Relaxed structures: Cs2ZnSnTe4

Films of Cs2ZnSnTe4 with (100) faces were cut to different thicknesses. Each has the bulk's composition, and bare surfaces. The in-plane lattice was held at the bulk's, and all atoms relaxed.

The (100) surface of Cs2ZnSnTe4 (I-42m), 4.5 Å film, relaxed in HSE06:
8
Lattice="7.3858 0 0 0 9.2608 0 0 0 15.903" pbc="T T F"
Te 5.518 3.13 6.569
Te 1.868 6.131 6.569
Cs 0 0 7.952
Cs 3.693 0 7.952
Sn 0 4.63 7.952
Zn 3.693 4.63 7.952
Te 1.868 3.13 9.334
Te 5.518 6.131 9.334

The (100) surface of Cs2ZnSnTe4 (I-42m), 4.5 Å film, relaxed in PBEsol:
8
Lattice="7.25 0 0 0 8.998 0 0 0 15.903" pbc="T T F"
Te 5.388 3.025 6.537
Te 1.862 5.973 6.537
Cs 0 0 7.952
Cs 3.625 0 7.952
Sn 0 4.499 7.952
Zn 3.625 4.499 7.952
Te 1.862 3.025 9.367
Te 5.388 5.973 9.367

The (100) surface of Cs2ZnSnTe4 (I-42m), 4.5 Å film, relaxed in r2SCAN:
8
Lattice="7.3635 0 0 0 9.2266 0 0 0 15.903" pbc="T T F"
Te 5.485 3.122 6.554
Te 1.878 6.105 6.554
Cs 0 0 7.952
Cs 3.682 0 7.952
Sn 0 4.613 7.952
Zn 3.682 4.613 7.952
Te 1.878 3.122 9.349
Te 5.485 6.105 9.349

The (100) surface of Cs2ZnSnTe4 (I-42m), 9.0 Å film, relaxed in HSE06:
16
Lattice="7.3858 0 0 0 9.2608 0 0 0 20.4012" pbc="T T F"
Te 5.511 3.168 6.416
Te 1.875 6.093 6.416
Sn 0 4.63 7.799
Zn 3.693 4.63 7.793
Cs 0 0 8.036
Cs 3.693 0 8.035
Te 1.86 3.177 9.269
Te 5.526 6.084 9.269
Te 5.553 1.454 11.132
Te 1.833 7.807 11.132
Cs 0 4.63 12.367
Cs 3.693 4.63 12.365
Zn 0 0 12.609
Sn 3.693 0 12.602
Te 1.818 1.462 13.985
Te 5.568 7.799 13.985

The (100) surface of Cs2ZnSnTe4 (I-42m), 9.0 Å film, relaxed in PBEsol:
16
Lattice="7.25 0 0 0 8.998 0 0 0 20.4012" pbc="T T F"
Te 5.376 3.099 6.536
Te 1.874 5.899 6.536
Cs 0 0 7.977
Cs 3.625 0 7.995
Sn 0 4.499 7.981
Zn 3.625 4.499 7.987
Te 1.855 3.011 9.442
Te 5.395 5.987 9.442
Te 5.48 1.488 10.96
Te 1.77 7.51 10.96
Zn 0 0 12.414
Sn 3.625 0 12.421
Cs 0 4.499 12.406
Cs 3.625 4.499 12.424
Te 1.751 1.4 13.865
Te 5.499 7.598 13.865

The (100) surface of Cs2ZnSnTe4 (I-42m), 9.0 Å film, relaxed in r2SCAN:
16
Lattice="7.3635 0 0 0 9.2266 0 0 0 20.4012" pbc="T T F"
Te 5.477 3.176 6.444
Te 1.887 6.051 6.444
Sn 0 4.613 7.854
Zn 3.682 4.613 7.855
Cs 0 0 7.989
Cs 3.682 0 7.996
Te 1.87 3.145 9.323
Te 5.493 6.082 9.323
Te 5.552 1.469 11.079
Te 1.811 7.758 11.079
Cs 0 4.613 12.405
Cs 3.682 4.613 12.412
Zn 0 0 12.546
Sn 3.682 0 12.547
Te 1.795 1.437 13.957
Te 5.569 7.789 13.957

The (100) surface of Cs2ZnSnTe4 (I-42m), 13.5 Å film, relaxed in HSE06:
24
Lattice="7.3858 0 0 0 9.2608 0 0 0 24.8994" pbc="T T F"
Te 5.511 3.186 6.396
Te 1.875 6.075 6.396
Sn 0 4.63 7.8
Zn 3.693 4.63 7.795
Cs 0 0 7.899
Cs 3.693 0 7.922
Te 1.858 3.163 9.257
Te 5.527 6.098 9.257
Te 5.564 1.446 11.012
Te 1.822 7.815 11.012
Zn 0 0 12.45
Sn 3.693 0 12.45
Cs 0 4.63 12.45
Cs 3.693 4.63 12.45
Te 1.822 1.446 13.888
Te 5.564 7.815 13.888
Te 5.527 3.163 15.642
Te 1.858 6.098 15.642
Cs 0 0 17
Cs 3.693 0 16.978
Sn 0 4.63 17.099
Zn 3.693 4.63 17.105
Te 1.875 3.186 18.504
Te 5.511 6.075 18.504

The (100) surface of Cs2ZnSnTe4 (I-42m), 13.5 Å film, relaxed in PBEsol:
24
Lattice="7.25 0 0 0 8.998 0 0 0 24.8994" pbc="T T F"
Te 5.374 3.097 6.547
Te 1.876 5.901 6.547
Cs 0 0 7.958
Cs 3.625 0 8.007
Sn 0 4.499 7.988
Zn 3.625 4.499 7.999
Te 1.85 3.003 9.44
Te 5.4 5.995 9.44
Te 5.496 1.447 10.99
Te 1.754 7.551 10.99
Zn 0 0 12.45
Sn 3.625 0 12.45
Cs 0 4.499 12.45
Cs 3.625 4.499 12.45
Te 1.754 1.447 13.909
Te 5.496 7.551 13.909
Te 5.4 3.003 15.46
Te 1.85 5.995 15.46
Cs 0 0 16.941
Cs 3.625 0 16.892
Sn 0 4.499 16.912
Zn 3.625 4.499 16.9
Te 1.876 3.097 18.352
Te 5.374 5.901 18.352

The (100) surface of Cs2ZnSnTe4 (I-42m), 13.5 Å film, relaxed in r2SCAN:
24
Lattice="7.3635 0 0 0 9.2266 0 0 0 24.8994" pbc="T T F"
Te 5.476 3.185 6.417
Te 1.888 6.041 6.417
Sn 0 4.613 7.838
Zn 3.682 4.613 7.84
Cs 0 0 7.884
Cs 3.682 0 7.915
Te 1.868 3.134 9.295
Te 5.495 6.093 9.295
Te 5.565 1.447 11.002
Te 1.799 7.779 11.002
Zn 0 0 12.45
Sn 3.682 0 12.45
Cs 0 4.613 12.45
Cs 3.682 4.613 12.45
Te 1.799 1.447 13.897
Te 5.565 7.779 13.897
Te 5.495 3.134 15.605
Te 1.868 6.093 15.605
Cs 0 0 17.015
Cs 3.682 0 16.984
Sn 0 4.613 17.062
Zn 3.682 4.613 17.06
Te 1.888 3.185 18.483
Te 5.476 6.041 18.483

The (100) surface of Cs2ZnSnTe4 (I-42m), 18.0 Å film, relaxed in HSE06:
32
Lattice="7.3858 0 0 0 9.2608 0 0 0 29.3976" pbc="T T F"
Te 5.51 3.18 6.322
Te 1.875 6.081 6.322
Sn 0 4.63 7.718
Zn 3.693 4.63 7.714
Cs 0 0 7.849
Cs 3.693 0 7.876
Te 1.858 3.165 9.176
Te 5.528 6.096 9.176
Te 5.563 1.433 10.974
Te 1.823 7.828 10.974
Cs 3.693 4.63 12.339
Zn 0 0 12.428
Sn 3.693 0 12.428
Cs 0 4.63 12.35
Te 1.823 1.452 13.858
Te 5.563 7.809 13.858
Te 5.516 3.178 15.539
Te 1.87 6.083 15.539
Cs 3.693 0 17.048
Sn 0 4.63 16.969
Zn 3.693 4.63 16.969
Cs 0 0 17.059
Te 1.87 3.198 18.423
Te 5.515 6.063 18.423
Te 5.551 1.466 20.221
Te 1.835 7.795 20.221
Cs 0 4.63 21.522
Cs 3.693 4.63 21.548
Zn 0 0 21.684
Sn 3.693 0 21.679
Te 1.818 1.451 23.076
Te 5.568 7.81 23.076

The (100) surface of Cs2ZnSnTe4 (I-42m), 18.0 Å film, relaxed in PBEsol:
32
Lattice="7.25 0 0 0 8.998 0 0 0 29.3976" pbc="T T F"
Te 5.373 3.096 6.547
Te 1.877 5.902 6.547
Cs 0 0 7.96
Cs 3.625 0 8.012
Sn 0 4.499 7.984
Zn 3.625 4.499 7.998
Te 1.848 3.003 9.438
Te 5.402 5.995 9.438
Te 5.497 1.447 10.994
Te 1.753 7.551 10.994
Sn 3.625 0 12.45
Cs 3.625 4.499 12.435
Zn 0 0 12.456
Cs 0 4.499 12.455
Te 1.76 1.451 13.904
Te 5.49 7.547 13.904
Te 5.385 3.048 15.494
Te 1.865 5.95 15.494
Cs 3.625 0 16.943
Sn 0 4.499 16.948
Zn 3.625 4.499 16.941
Cs 0 0 16.963
Te 1.872 3.052 18.404
Te 5.378 5.946 18.404
Te 5.473 1.496 19.96
Te 1.777 7.502 19.96
Zn 0 0 21.399
Sn 3.625 0 21.413
Cs 0 4.499 21.386
Cs 3.625 4.499 21.437
Te 1.748 1.403 22.851
Te 5.502 7.595 22.851

The (100) surface of Cs2ZnSnTe4 (I-42m), 18.0 Å film, relaxed in r2SCAN:
32
Lattice="7.3635 0 0 0 9.2266 0 0 0 29.3976" pbc="T T F"
Te 5.475 3.181 6.353
Te 1.888 6.046 6.353
Cs 0 0 7.837
Sn 0 4.613 7.768
Zn 3.682 4.613 7.772
Cs 3.682 0 7.871
Te 1.867 3.135 9.227
Te 5.496 6.091 9.227
Te 5.565 1.44 10.963
Te 1.799 7.787 10.963
Zn 0 0 12.419
Sn 3.682 0 12.419
Cs 0 4.613 12.374
Cs 3.682 4.613 12.362
Te 1.801 1.453 13.859
Te 5.563 7.774 13.859
Te 5.482 3.161 15.538
Te 1.881 6.066 15.538
Cs 0 0 17.035
Cs 3.682 0 17.024
Sn 0 4.613 16.978
Zn 3.682 4.613 16.978
Te 1.883 3.173 18.435
Te 5.481 6.053 18.435
Te 5.549 1.478 20.171
Te 1.814 7.748 20.171
Cs 0 4.613 21.527
Zn 0 0 21.626
Sn 3.682 0 21.629
Cs 3.682 4.613 21.561
Te 1.794 1.433 23.045
Te 5.57 7.794 23.045
